Relaxed structures from a DFT study of these cases:
- a Si dangling bond (backed by three Si) with added Cl near the interface of HfO2 on Si(001)
- a Si dangling bond (backed by three Si) near the interface of HfO2 on Si(001)

They can include metastable forms and reference structures, such as a clean host or a free molecule. Learned potentials proposed many of the starting structures, and made any amorphous part.

A periodic cell (ClH3Hf39O90Si104), relaxed in r2SCAN:
237
Lattice="10.8885 0 0 0 10.8885 0 -0.3885 -0.5417 31.6355" pbc="T T T"
O 1.334 9.351 0.147
O 1.197 4.147 0.275
Si 7.64 8.379 0.383
Si 0.162 10.479 0.393
Si 5.36 10.708 0.421
Si 2.409 3.069 0.544
Si 7.453 3.179 0.727
Si 5.834 4.972 0.721
Si 10.873 5.187 0.654
Si 2.396 8.221 0.677
Si 1.237 1.311 1.673
Si 9.33 9.478 1.687
Si 6.54 1.337 1.831
Si 9.307 4.024 1.923
Si 3.979 4.107 1.924
Si 6.699 6.793 1.894
Si 3.93 9.501 1.872
Si 1.146 6.75 1.962
Si 8.019 -0.016 3.101
Si 10.731 2.602 3.14
Si 2.555 0.017 3.17
Si 5.286 8.127 3.222
Si 10.633 8.155 3.193
Si 5.225 2.659 3.275
Si 2.593 5.447 3.266
Si 8.057 5.472 3.29
Si 9.359 1.305 4.535
Si 1.197 4.018 4.521
Si 1.161 9.525 4.514
Si 6.671 9.519 4.518
Si 3.88 1.319 4.619
Si 6.634 4.065 4.567
Si 3.916 6.81 4.619
Si 9.388 6.807 4.646
Si 5.298 -0.037 5.909
Si 10.705 -0.034 5.918
Si 2.531 2.7 5.944
Si 8.011 2.692 5.899
Si 5.276 5.421 5.945
Si 10.764 5.402 5.917
Si 2.523 8.174 5.916
Si 7.993 8.173 5.935
Si 1.168 1.338 7.282
Si 6.646 1.335 7.279
Si 3.908 4.061 7.304
Si 9.375 4.058 7.259
Si 1.206 6.775 7.296
Si 6.639 6.803 7.282
Si 3.916 9.51 7.265
Si 9.357 9.507 7.307
Si 2.561 -0.009 8.612
Si 5.283 2.694 8.648
Si 10.717 2.71 8.64
Si 8.021 5.436 8.604
Si 5.259 8.144 8.634
Si 7.995 -0.02 8.664
Si 2.563 5.426 8.675
Si 10.716 8.131 8.65
Si 3.895 1.338 10.006
Si 9.367 1.358 10.003
Si 1.191 4.05 10.026
Si 6.665 4.091 9.964
Si 3.936 6.787 10.026
Si 9.358 6.763 10.017
Si 1.224 9.504 9.967
Si 6.602 9.503 10.01
Si -0.116 -0.005 11.309
Si 8.017 2.755 11.335
Si 7.942 8.1 11.348
Si 5.234 -0.02 11.377
Si 2.555 2.692 11.399
Si 5.304 5.405 11.361
Si 10.736 5.418 11.391
Si 2.573 8.168 11.357
Si 6.574 1.452 12.634
Si 9.358 9.514 12.555
Si 3.948 4.058 12.737
Si 1.248 6.79 12.712
Si 1.212 1.307 12.774
Si 9.381 4.059 12.767
Si 6.607 6.743 12.787
Si 3.887 9.507 12.788
Si 8.007 0.069 13.785
Si 10.688 8.169 13.927
Si -0.109 2.704 14.129
Si 7.993 5.374 14.145
Si 2.659 5.458 14.105
Si 5.217 8.11 14.143
Si 2.558 -0.02 14.213
Si 5.259 2.707 14.163
Si 6.714 9.61 15.12
Si 9.269 1.318 15.293
Si 9.447 6.769 15.338
Si 1.116 9.419 15.421
Si 1.344 4.051 15.453
Si 3.956 1.311 15.63
Si 6.64 4.046 15.581
Si 3.945 6.766 15.691
Si 8.117 8.334 16.408
Si 0.244 5.738 16.602
Si 1.852 7.522 16.591
Si 10.327 10.588 16.567
Si 5.613 0.002 16.725
Si 7.728 2.318 16.772
Si 2.947 3.044 16.923
Si 5.238 5.255 17.086
O 9.18 9.46 17.193
O 6.682 1.134 17.312
O 6.981 7.638 17.294
O 4.129 4.075 17.498
O 5.131 9.881 17.937
O 10.541 0.414 18.033
H 8.421 2.859 17.966
O -0.162 5.274 18.092
O 2.367 2.691 18.404
O 5.795 5.767 18.541
O 2.208 -0.043 18.555
Cl 1.314 7.945 18.598
Hf 5.997 8.004 19.023
Hf 9.246 10.192 19.314
Hf 1.094 1.403 19.361
O 7.751 8.933 19.406
O 3.967 7.903 19.544
Hf 3.686 10.053 19.539
O 10.549 2.805 19.741
O 8.134 0.85 19.906
Hf 10.103 4.811 19.922
O 8.562 6.122 19.878
O 4.348 1.112 19.969
O 5.976 3.041 20.031
Hf 3.92 3.221 20.169
O 10.065 8.73 20.433
O 2.481 4.644 20.504
Hf 6.828 4.948 20.454
O 5.506 9.781 20.588
O -0.217 0.302 20.694
O 8.512 3.75 20.685
Hf 6.245 0.913 20.764
O 6.481 7.141 20.779
O 2.086 2.05 21.023
O 4.81 5.102 21.053
Hf 3.316 6.66 21.104
Hf 8.33 7.817 21.215
Hf 9.265 1.99 21.345
O 2.611 10.217 21.292
O 0.302 5.236 21.535
O 1.48 7.623 21.647
Hf 0.69 9.502 21.668
O 7.642 9.847 21.894
O 7.35 1.906 22.197
O 4.023 2.906 22.223
Hf 1.674 3.821 22.27
O 4.318 7.802 22.305
O 6.888 4.931 22.505
O 9.121 6.341 22.457
O 5.205 0.473 22.603
Hf 3.157 0.859 22.628
O -0.199 2.8 22.554
Hf 5.705 9.123 22.725
O 3.043 5.477 22.937
Hf 0.144 6.69 23.034
O 10.188 8.699 23.019
Hf 4.989 4.54 23.209
O 1.078 -0.276 23.336
O 9.312 0.698 23.339
O 7.396 7.946 23.277
O 2.06 2.212 23.649
Hf 8.583 9.759 23.757
Hf 7.819 5.985 24.041
Hf 0.223 1.48 24.106
Hf 6.734 1.515 24.088
O 0.875 5.011 24.07
O 3.333 -0.33 24.379
O 5.957 3.266 24.414
O 1.629 7.712 24.371
O 6.648 10.371 24.407
O 5.706 5.991 24.518
O 4.997 8.569 24.754
O 9.937 6.615 24.874
Hf 2.627 6 24.962
O 3.639 4.229 25.084
O 8.549 4.396 25.223
Hf 1.66 9.572 25.256
O 5.078 1.332 25.561
O 0.272 2.857 25.553
O 7.978 1.511 25.725
O 8.827 9.603 25.738
O 0.761 0.407 25.819
Hf 10.522 4.791 25.795
O 7.652 7.018 25.864
Hf 4.776 10.261 25.855
Hf 5.678 7.252 26.108
Hf 4.377 2.996 26.397
O 3.664 6.835 26.507
O 1.416 5.656 26.56
Hf 9.411 7.757 26.589
O 0.335 8.714 26.727
Hf 7.8 3.275 26.85
O 3.058 9.508 26.765
O 5.942 4.177 26.9
O 6.225 9.201 27.05
Hf 8.004 -0.154 27.33
Hf 0.49 1.817 27.376
O 2.517 2.692 27.355
O 9.779 3.367 27.366
O 9.898 5.981 27.534
O 4.501 0.326 27.933
O 9.822 0.488 27.861
O 7.092 1.681 27.999
Hf 2.339 6.659 28.135
O 6.124 6.727 28.126
O 8.898 8.886 28.235
O 1.44 0.218 28.566
O 7.83 4.306 28.749
O 3.684 5.281 28.688
Hf -0.066 9.717 28.692
O 4.743 2.949 28.785
Hf 3.132 9.933 28.796
Hf 5.864 4.881 28.887
Hf 10.094 4.611 29.037
O 1.647 8.461 28.988
O 0.537 2.968 29.107
O 6.941 -0.451 29.203
Hf 2.515 3.615 29.168
O 1.206 5.359 29.198
O 4.377 8.438 29.241
Hf 6.362 8.473 29.187
Hf 5.634 1.16 29.276
O 7.491 7.351 30.494
O 10.207 10.246 30.515
O 4.428 -0.038 30.641
O 2.786 2.42 30.75
O 5.367 4.873 30.803
H 7.278 2.302 30.883
O 9.77 5.119 30.924
H 2.662 7 31.159
O 6.086 9.013 31.577

A periodic cell (ClH3Hf39O90Si104), relaxed in r2SCAN:
237
Lattice="10.8885 0 0 0 10.8885 0 -0.3885 -0.5417 31.6355" pbc="T T T"
O 1.32 9.323 0.153
O 1.195 4.128 0.269
Si 7.639 8.366 0.369
Si 0.163 10.465 0.397
Si 5.362 10.7 0.418
Si 2.413 3.057 0.525
Si 10.876 5.173 0.648
Si 7.447 3.163 0.72
Si 5.829 4.958 0.713
Si 2.392 8.199 0.671
Si 1.245 1.294 1.665
Si 9.327 9.457 1.68
Si 6.542 1.319 1.829
Si 9.307 4.003 1.91
Si 3.979 4.084 1.916
Si 6.7 6.776 1.883
Si 3.93 9.48 1.861
Si 1.149 6.726 1.962
Si 8.015 -0.043 3.096
Si 10.729 2.577 3.127
Si 2.554 -0.009 3.161
Si 5.281 8.101 3.212
Si 10.629 8.129 3.186
Si 5.221 2.635 3.269
Si 2.591 5.417 3.262
Si 8.053 5.447 3.279
Si 9.359 1.276 4.525
Si 1.193 3.987 4.513
Si 1.158 9.497 4.504
Si 6.667 9.49 4.51
Si 3.878 1.289 4.611
Si 6.631 4.038 4.559
Si 3.915 6.779 4.61
Si 9.385 6.778 4.637
Si 5.291 -0.071 5.901
Si 10.7 -0.066 5.909
Si 2.525 2.665 5.935
Si 8.006 2.659 5.888
Si 5.27 5.387 5.938
Si 10.757 5.368 5.906
Si 2.517 8.14 5.905
Si 7.987 8.139 5.926
Si 9.369 4.021 7.248
Si 1.164 1.3 7.273
Si 6.641 1.299 7.269
Si 3.9 4.022 7.295
Si 1.199 6.737 7.285
Si 6.634 6.766 7.273
Si 3.909 9.472 7.255
Si 9.351 9.471 7.297
Si 2.551 -0.055 8.603
Si 5.274 2.651 8.638
Si 10.71 2.67 8.627
Si 8.013 5.394 8.594
Si 5.25 8.104 8.623
Si 10.706 8.088 8.64
Si 7.986 -0.061 8.654
Si 2.55 5.383 8.665
Si 3.888 1.287 9.993
Si 9.361 1.316 9.988
Si 1.177 4.006 10.019
Si 6.657 4.047 9.952
Si 3.926 6.743 10.011
Si 9.348 6.719 10.008
Si 1.213 9.456 9.959
Si 6.595 9.458 10.001
Si -0.135 -0.058 11.297
Si 8.012 2.71 11.32
Si 5.292 5.361 11.343
Si 2.562 8.115 11.347
Si 7.93 8.051 11.341
Si 5.226 -0.072 11.369
Si 2.54 2.635 11.38
Si 10.717 5.371 11.388
Si 6.581 1.395 12.615
Si 9.34 9.465 12.555
Si 3.937 4.001 12.703
Si 1.235 6.738 12.705
Si 1.194 1.25 12.753
Si 9.357 4.015 12.768
Si 6.59 6.693 12.778
Si 3.882 9.444 12.778
Si 7.984 0.008 13.799
Si 10.672 8.118 13.921
Si -0.133 2.64 14.106
Si 5.268 2.663 14.119
Si 2.644 5.38 14.075
Si 5.206 8.048 14.148
Si 2.542 -0.084 14.185
Si 7.957 5.328 14.153
Si 6.689 9.553 15.149
Si 9.256 1.266 15.294
Si 9.418 6.728 15.331
Si 1.327 3.971 15.419
Si 1.11 9.358 15.42
Si 3.973 1.259 15.551
Si 6.598 3.988 15.593
Si 3.919 6.673 15.664
Si 8.131 8.314 16.435
Si 1.831 7.412 16.541
Si 0.205 5.649 16.551
Si 10.341 10.557 16.574
Si 5.573 -0.037 16.743
Si 7.707 2.268 16.769
Si 2.923 2.922 16.863
Si 5.157 5.165 17.11
O 9.191 9.45 17.208
O 6.656 1.089 17.311
O 7.001 7.62 17.333
O 4.032 3.985 17.552
O 10.608 0.398 18.029
H 8.404 2.815 17.958
O -0.204 5.171 18.036
O 5.025 9.89 17.97
O 2.321 2.311 18.245
O 5.74 5.734 18.531
Cl 1.382 7.701 18.562
Hf 6.002 8.019 19.029
Hf 9.235 10.259 19.334
O 7.726 9.011 19.41
Hf 1.005 1.43 19.472
O 3.987 7.934 19.598
O 1.712 10.384 19.613
Hf 3.714 10.04 19.735
O 10.58 2.859 19.822
O 8.603 6.197 19.849
O 8.093 0.934 19.888
O 4.352 1.105 19.921
Hf 10.114 4.885 19.919
O 5.992 3.051 20.04
Hf 3.958 3.209 20.225
Hf 6.843 4.991 20.448
O 10.109 8.795 20.37
O 2.495 4.601 20.472
O 8.521 3.82 20.642
O 5.519 9.787 20.647
O 6.53 7.148 20.742
O 10.49 0.416 20.802
Hf 6.263 0.951 20.786
O 2.108 2.027 21.068
O 4.827 5.096 21.061
Hf 3.353 6.663 21.137
Hf 8.38 7.886 21.192
Hf 9.229 2.052 21.391
O 0.347 5.337 21.508
Hf 0.883 9.638 21.514
O 1.548 7.705 21.624
O 2.998 10.105 21.672
O 7.653 9.935 21.9
O 7.331 1.992 22.195
O 4.08 2.915 22.246
Hf 1.654 3.868 22.269
O 4.447 7.701 22.335
O 9.15 6.406 22.434
O 6.918 4.981 22.5
O -0.223 2.885 22.576
O 5.264 0.525 22.664
Hf 3.216 0.92 22.766
Hf 5.708 9.165 22.768
O 3.043 5.474 22.929
O 10.227 8.796 22.914
Hf 0.174 6.814 23.002
Hf 5.03 4.572 23.227
O 1.11 -0.172 23.266
O 7.421 8.006 23.255
O 9.244 0.816 23.416
O 2.051 2.327 23.677
Hf 8.641 9.804 23.733
Hf 7.851 6.049 24.028
Hf 0.228 1.538 24.1
Hf 6.802 1.533 24.104
O 0.871 5.091 24.054
O 6 3.29 24.411
O 1.659 7.776 24.364
O 6.687 10.399 24.445
O 3.315 -0.187 24.52
O 5.742 6.037 24.518
O 4.972 8.638 24.761
O 9.951 6.697 24.851
Hf 2.631 6.035 24.951
O 3.682 4.285 25.092
O 8.562 4.458 25.224
Hf 1.674 9.62 25.284
O 5.155 1.381 25.614
O 0.28 2.911 25.556
O 8.871 9.656 25.725
O 0.731 0.443 25.801
O 8.013 1.552 25.779
Hf 10.533 4.849 25.775
O 7.665 7.084 25.85
Hf 4.8 10.32 25.909
Hf 5.687 7.3 26.1
Hf 4.401 3.041 26.411
O 3.679 6.869 26.493
O 1.43 5.701 26.552
Hf 9.423 7.81 26.58
O 0.362 8.753 26.741
O 3.068 9.523 26.796
Hf 7.818 3.322 26.857
O 5.961 4.224 26.904
O 6.243 9.233 27.061
Hf 8.027 -0.101 27.327
O 2.528 2.73 27.348
Hf 0.497 1.863 27.371
O 9.793 3.418 27.367
O 9.911 6.03 27.519
O 9.836 0.534 27.879
O 4.511 0.352 27.952
O 7.113 1.733 28.035
Hf 2.362 6.706 28.127
O 6.134 6.763 28.11
O 8.913 8.932 28.229
O 1.452 0.255 28.558
O 3.699 5.319 28.678
Hf -0.052 9.754 28.694
O 4.753 2.982 28.769
O 7.846 4.357 28.753
Hf 3.139 9.963 28.822
Hf 5.88 4.923 28.886
Hf 10.114 4.661 29.025
O 1.656 8.497 29.009
O 0.553 3.011 29.1
O 6.947 -0.417 29.205
Hf 2.531 3.652 29.16
O 1.224 5.402 29.189
O 4.384 8.454 29.234
Hf 6.37 8.505 29.18
Hf 5.653 1.197 29.289
O 7.487 7.348 30.477
O 10.219 10.256 30.523
O 4.429 -0.031 30.646
O 2.794 2.432 30.731
O 5.358 4.869 30.799
H 7.271 2.286 30.875
O 9.783 5.129 30.923
H 2.655 6.98 31.151
O 6.091 9.009 31.568

A periodic cell (ClH3Hf39O90Si104), relaxed in HSE06:
237
Lattice="10.8885 0 0 0 10.8885 0 -0.3885 -0.5417 31.6355" pbc="T T T"
O 1.32 9.328 0.185
O 1.181 4.118 0.307
Si 7.633 8.376 0.394
Si 0.163 10.468 0.41
Si 5.364 10.707 0.441
Si 2.405 3.058 0.551
Si 5.829 4.957 0.737
Si 10.869 5.171 0.664
Si 2.387 8.205 0.707
Si 7.44 3.166 0.765
Si 1.236 1.296 1.686
Si 9.324 9.464 1.698
Si 6.533 1.32 1.862
Si 9.301 4.012 1.935
Si 3.973 4.087 1.936
Si 6.691 6.782 1.901
Si 3.926 9.49 1.884
Si 1.138 6.726 1.981
Si 8.011 -0.041 3.116
Si 10.721 2.58 3.144
Si 2.545 -0.004 3.18
Si 5.273 8.105 3.229
Si 10.618 8.131 3.201
Si 5.209 2.638 3.289
Si 2.583 5.419 3.277
Si 8.042 5.454 3.295
Si 9.351 1.28 4.54
Si 1.185 3.988 4.525
Si 1.149 9.498 4.515
Si 6.66 9.491 4.524
Si 3.866 1.292 4.628
Si 6.621 4.042 4.569
Si 3.905 6.783 4.623
Si 9.374 6.782 4.652
Si 5.282 -0.07 5.909
Si 10.69 -0.066 5.917
Si 2.514 2.667 5.947
Si 7.994 2.662 5.896
Si 5.259 5.389 5.946
Si 10.747 5.369 5.913
Si 2.505 8.141 5.912
Si 7.975 8.141 5.938
Si 1.153 1.3 7.278
Si 6.63 1.301 7.273
Si 3.89 4.024 7.301
Si 9.358 4.022 7.251
Si 1.188 6.739 7.289
Si 6.622 6.766 7.279
Si 3.898 9.473 7.258
Si 9.341 9.473 7.303
Si 2.539 -0.056 8.603
Si 5.262 2.651 8.638
Si 10.696 2.669 8.627
Si 8.001 5.394 8.594
Si 5.236 8.104 8.623
Si 10.694 8.088 8.641
Si 7.973 -0.059 8.655
Si 2.538 5.384 8.666
Si 6.644 4.046 9.949
Si 3.876 1.286 9.989
Si 9.347 1.316 9.986
Si 1.163 4.006 10.014
Si 3.913 6.742 10.008
Si 9.336 6.718 10.004
Si 1.2 9.456 9.956
Si 6.581 9.458 9.995
Si 10.738 -0.06 11.29
Si 7.999 2.71 11.314
Si 5.278 5.359 11.335
Si 7.913 8.049 11.329
Si 2.547 8.113 11.34
Si 5.213 -0.073 11.361
Si 2.524 2.633 11.368
Si 10.702 5.368 11.38
Si 9.321 9.461 12.54
Si 6.568 1.392 12.603
Si 1.178 1.251 12.741
Si 3.92 3.996 12.688
Si 1.22 6.735 12.694
Si 9.343 4.013 12.759
Si 6.578 6.692 12.765
Si 3.868 9.442 12.765
Si 7.969 0.002 13.784
Si 10.651 8.112 13.902
Si -0.149 2.638 14.094
Si 5.251 2.659 14.098
Si 7.943 5.327 14.139
Si 2.626 5.374 14.058
Si 5.193 8.044 14.129
Si 2.526 -0.084 14.164
Si 6.671 9.55 15.135
Si 9.241 1.26 15.277
Si 9.403 6.727 15.32
Si 1.307 3.973 15.405
Si 1.088 9.359 15.385
Si 3.957 1.256 15.525
Si 6.577 3.987 15.568
Si 3.907 6.664 15.633
Si 8.116 8.316 16.419
Si 0.196 5.657 16.542
Si 1.822 7.415 16.49
Si 10.325 10.551 16.561
Si 5.551 -0.039 16.725
Si 7.684 2.265 16.735
Si 2.906 2.917 16.837
Si 5.139 5.159 17.09
O 9.177 9.448 17.193
O 6.632 1.092 17.274
O 6.991 7.632 17.324
O 4.013 3.981 17.513
H 8.374 2.811 17.926
O 10.605 0.378 18.017
O -0.197 5.201 18.036
O 5.009 9.9 17.961
O 2.302 2.291 18.206
O 5.723 5.725 18.507
Cl 1.409 7.742 18.504
Hf 6 8.013 19.026
Hf 9.237 10.245 19.328
O 7.732 8.992 19.413
Hf 1.008 1.423 19.46
O 3.989 7.933 19.604
O 1.715 10.386 19.616
Hf 3.717 10.036 19.738
O 10.58 2.851 19.813
O 8.093 0.913 19.893
O 4.353 1.101 19.94
Hf 10.117 4.872 19.913
O 8.602 6.176 19.861
O 5.992 3.04 20.059
Hf 3.963 3.205 20.252
O 10.105 8.789 20.376
O 2.506 4.603 20.486
Hf 6.846 4.976 20.46
O 8.526 3.805 20.638
O 5.524 9.783 20.642
O 6.53 7.128 20.727
O 10.494 0.409 20.787
Hf 6.264 0.94 20.795
O 2.114 2.036 21.054
O 4.833 5.086 21.073
Hf 3.361 6.659 21.146
Hf 8.375 7.871 21.188
Hf 9.233 2.04 21.384
O 0.343 5.324 21.508
Hf 0.881 9.63 21.511
O 1.549 7.696 21.619
O 2.994 10.1 21.668
O 7.65 9.915 21.907
O 7.341 1.968 22.205
O 4.078 2.909 22.26
Hf 1.651 3.863 22.272
O 4.454 7.697 22.338
O 9.154 6.406 22.442
O 6.922 4.969 22.509
O -0.22 2.869 22.57
O 5.262 0.514 22.668
Hf 3.21 0.908 22.765
Hf 5.712 9.158 22.776
O 3.048 5.473 22.935
O 10.24 8.792 22.92
Hf 0.175 6.808 23.003
Hf 5.032 4.569 23.238
O 1.121 -0.174 23.261
O 7.424 7.993 23.254
O 9.26 0.795 23.415
O 2.048 2.318 23.668
Hf 8.642 9.79 23.732
Hf 7.857 6.041 24.035
Hf 0.231 1.529 24.096
Hf 6.791 1.522 24.112
O 0.876 5.088 24.056
O 5.981 3.274 24.423
O 1.658 7.768 24.368
O 6.692 10.389 24.441
O 3.322 -0.203 24.518
O 5.758 6.024 24.528
O 4.987 8.625 24.772
O 9.953 6.681 24.855
Hf 2.629 6.03 24.953
O 3.688 4.288 25.093
O 8.567 4.447 25.237
Hf 1.679 9.615 25.282
O 5.155 1.364 25.626
O 0.28 2.898 25.558
O 8.87 9.639 25.725
O 0.742 0.438 25.795
O 8.005 1.54 25.783
Hf 10.537 4.837 25.78
O 7.673 7.075 25.855
Hf 4.804 10.303 25.914
Hf 5.698 7.285 26.112
Hf 4.409 3.036 26.402
O 3.682 6.858 26.496
O 1.435 5.693 26.555
Hf 9.434 7.8 26.58
O 0.363 8.754 26.739
O 3.073 9.519 26.795
Hf 7.83 3.307 26.873
O 5.97 4.198 26.922
O 6.243 9.212 27.068
Hf 8.042 -0.116 27.333
Hf 0.511 1.851 27.369
O 2.544 2.718 27.352
O 9.808 3.413 27.372
O 9.924 6.019 27.523
O 9.852 0.521 27.878
O 4.527 0.326 27.962
O 7.136 1.714 28.05
Hf 2.371 6.684 28.129
O 6.136 6.745 28.125
O 8.931 8.926 28.226
O 1.462 0.239 28.559
O 3.709 5.296 28.682
Hf -0.043 9.745 28.698
O 4.762 2.958 28.786
O 7.854 4.342 28.756
Hf 3.145 9.949 28.816
Hf 5.883 4.899 28.901
Hf 10.129 4.649 29.031
O 1.666 8.479 28.999
O 0.567 3 29.094
O 6.958 -0.438 29.204
Hf 2.542 3.632 29.169
O 1.24 5.382 29.193
O 4.389 8.45 29.249
Hf 6.369 8.492 29.188
Hf 5.669 1.175 29.292
O 7.48 7.361 30.505
O 10.236 10.247 30.531
O 4.451 -0.026 30.664
O 2.78 2.438 30.758
O 5.373 4.843 30.817
H 7.266 2.284 30.922
O 9.796 5.113 30.928
H 2.649 6.987 31.188
O 6.09 9.017 31.603

A periodic cell (ClH3Hf39O90Si104), relaxed in HSE06:
237
Lattice="10.8885 0 0 0 10.8885 0 -0.3885 -0.5417 31.6355" pbc="T T T"
O 1.34 9.36 0.177
O 1.188 4.143 0.312
Si 7.639 8.395 0.406
Si 0.167 10.486 0.404
Si 5.371 10.723 0.447
Si 2.405 3.075 0.568
Si 5.838 4.976 0.742
Si 10.871 5.19 0.668
Si 2.397 8.232 0.711
Si 7.452 3.188 0.771
Si 1.233 1.317 1.693
Si 9.333 9.489 1.703
Si 6.541 1.345 1.867
Si 9.307 4.037 1.948
Si 3.979 4.113 1.941
Si 6.696 6.804 1.909
Si 3.932 9.516 1.894
Si 1.141 6.755 1.979
Si 8.022 -0.01 3.121
Si 2.552 0.026 3.187
Si 10.73 2.609 3.156
Si 5.284 8.135 3.238
Si 10.629 8.161 3.208
Si 5.22 2.667 3.295
Si 2.591 5.453 3.279
Si 8.052 5.484 3.306
Si 1.196 4.024 4.532
Si 1.158 9.531 4.524
Si 6.671 9.525 4.53
Si 3.874 1.327 4.636
Si 9.358 1.313 4.55
Si 6.63 4.074 4.578
Si 3.913 6.817 4.63
Si 9.384 6.816 4.66
Si 5.295 -0.032 5.916
Si 10.703 -0.029 5.926
Si 8.007 2.7 5.906
Si 10.761 5.407 5.923
Si 2.518 8.18 5.922
Si 7.989 8.18 5.947
Si 2.527 2.707 5.956
Si 5.272 5.427 5.952
Si 1.164 1.343 7.287
Si 6.642 1.342 7.283
Si 3.905 4.067 7.309
Si 9.371 4.063 7.262
Si 1.202 6.78 7.3
Si 6.634 6.808 7.287
Si 3.912 9.515 7.268
Si 9.353 9.514 7.313
Si 2.557 -0.006 8.611
Si 5.279 2.698 8.648
Si 10.711 2.714 8.64
Si 8.016 5.44 8.603
Si 5.253 8.149 8.634
Si 7.99 -0.015 8.665
Si 2.557 5.431 8.676
Si 10.711 8.135 8.651
Si 3.89 1.341 10.001
Si 9.36 1.362 10.001
Si 1.185 4.053 10.021
Si 6.66 4.095 9.96
Si 3.93 6.791 10.024
Si 9.353 6.766 10.013
Si 1.218 9.507 9.963
Si 6.596 9.508 10.005
Si -0.123 -0.003 11.302
Si 8.012 2.76 11.328
Si 7.934 8.102 11.336
Si 5.228 -0.017 11.37
Si 2.547 2.693 11.389
Si 5.297 5.407 11.353
Si 10.73 5.42 11.384
Si 2.566 8.171 11.351
Si 9.349 9.513 12.541
Si 6.567 1.455 12.622
Si 3.938 4.058 12.722
Si 1.242 6.791 12.703
Si 1.205 1.309 12.762
Si 9.376 4.061 12.757
Si 6.601 6.746 12.774
Si 3.88 9.51 12.777
Si 7.998 0.068 13.767
Si 10.678 8.17 13.911
Si -0.116 2.704 14.114
Si 5.251 2.71 14.144
Si 7.987 5.379 14.127
Si 2.65 5.455 14.089
Si 5.209 8.111 14.126
Si 2.549 -0.018 14.197
Si 6.703 9.611 15.104
Si 9.261 1.315 15.27
Si 9.438 6.773 15.323
Si 1.335 4.051 15.438
Si 1.104 9.42 15.399
Si 3.949 1.314 15.607
Si 6.63 4.052 15.555
Si 3.938 6.762 15.663
Si 8.11 8.342 16.392
Si 0.231 5.736 16.585
Si 1.844 7.515 16.552
Si 10.318 10.588 16.551
Si 5.602 0.007 16.708
Si 7.717 2.321 16.734
Si 2.944 3.046 16.902
Si 5.232 5.26 17.064
O 9.173 9.466 17.178
O 6.671 1.143 17.274
O 6.977 7.657 17.284
O 4.123 4.081 17.456
H 8.411 2.855 17.929
O 5.127 9.9 17.93
O 10.541 0.41 18.015
O -0.173 5.277 18.075
O 2.378 2.683 18.384
O 5.787 5.769 18.518
O 2.2 -0.055 18.577
Cl 1.339 7.928 18.559
Hf 6.002 8.004 19.018
Hf 1.097 1.407 19.348
Hf 9.25 10.192 19.302
O 7.759 8.927 19.407
O 3.974 7.913 19.545
Hf 3.695 10.057 19.544
O 10.549 2.804 19.739
O 8.135 0.841 19.912
Hf 10.103 4.808 19.911
O 8.566 6.115 19.882
O 4.349 1.111 19.993
O 5.973 3.038 20.047
Hf 3.921 3.219 20.181
O 10.069 8.735 20.421
O 2.487 4.645 20.508
Hf 6.83 4.946 20.462
O 5.512 9.784 20.588
O -0.213 0.302 20.676
O 8.515 3.747 20.675
Hf 6.249 0.911 20.774
O 6.49 7.131 20.765
O 2.09 2.056 21.011
O 4.813 5.101 21.054
Hf 3.321 6.66 21.105
Hf 8.335 7.815 21.209
Hf 9.269 1.988 21.338
O 2.612 10.215 21.295
O 0.301 5.231 21.528
O 1.478 7.623 21.64
Hf 0.69 9.502 21.66
O 7.638 9.837 21.899
O 7.36 1.894 22.207
O 4.012 2.913 22.228
Hf 1.673 3.819 22.267
O 4.325 7.8 22.301
O -0.196 2.792 22.55
O 6.886 4.926 22.51
O 9.121 6.341 22.458
O 5.206 0.474 22.608
Hf 3.157 0.857 22.621
Hf 5.708 9.118 22.731
O 3.045 5.484 22.935
Hf 0.141 6.689 23.027
O 10.183 8.693 23.001
Hf 4.986 4.545 23.211
O 1.082 -0.285 23.335
O 9.329 0.683 23.335
O 7.398 7.94 23.273
O 2.056 2.204 23.636
Hf 8.583 9.754 23.753
Hf 7.822 5.982 24.044
Hf 0.227 1.474 24.101
Hf 6.721 1.511 24.094
O 0.877 5.013 24.067
O 3.338 -0.334 24.379
O 5.927 3.255 24.418
O 1.621 7.711 24.368
O 6.651 10.368 24.401
O 5.719 5.984 24.524
O 5.007 8.562 24.758
O 9.935 6.605 24.871
Hf 2.62 6.003 24.958
O 3.639 4.239 25.077
O 8.549 4.392 25.234
Hf 1.665 9.573 25.249
O 5.082 1.322 25.576
O 0.269 2.849 25.551
O 7.967 1.507 25.727
O 8.827 9.592 25.735
O 0.771 0.408 25.812
Hf 10.523 4.784 25.794
O 7.658 7.015 25.865
Hf 4.781 10.252 25.855
Hf 5.686 7.244 26.116
Hf 4.382 3.001 26.379
O 3.664 6.829 26.504
O 1.418 5.653 26.556
Hf 9.421 7.752 26.584
O 0.335 8.72 26.723
O 3.063 9.505 26.76
Hf 7.811 3.266 26.865
O 5.948 4.156 26.913
O 6.223 9.185 27.053
Hf 8.017 -0.163 27.333
Hf 0.503 1.811 27.372
O 2.531 2.687 27.354
O 9.792 3.368 27.368
O 9.909 5.975 27.533
O 4.515 0.304 27.942
O 9.836 0.48 27.857
O 7.118 1.669 28.015
Hf 2.344 6.64 28.13
O 6.121 6.715 28.137
O 8.915 8.884 28.229
O 1.449 0.207 28.564
O 3.691 5.264 28.688
Hf -0.058 9.713 28.692
O 4.753 2.931 28.8
O 7.836 4.298 28.75
Hf 3.136 9.921 28.783
Hf 5.864 4.863 28.9
Hf 10.107 4.605 29.039
O 1.656 8.446 28.973
O 0.55 2.962 29.099
O 6.952 -0.467 29.196
Hf 2.526 3.6 29.173
O 1.22 5.342 29.198
Hf 6.363 8.465 29.191
Hf 5.648 1.143 29.276
O 4.385 8.446 29.261
O 7.485 7.37 30.519
O 10.228 10.239 30.522
O 4.461 -0.019 30.665
O 2.773 2.43 30.773
O 5.382 4.852 30.819
H 7.283 2.307 30.931
O 9.786 5.106 30.927
H 2.662 7.012 31.194
O 6.093 9.029 31.615
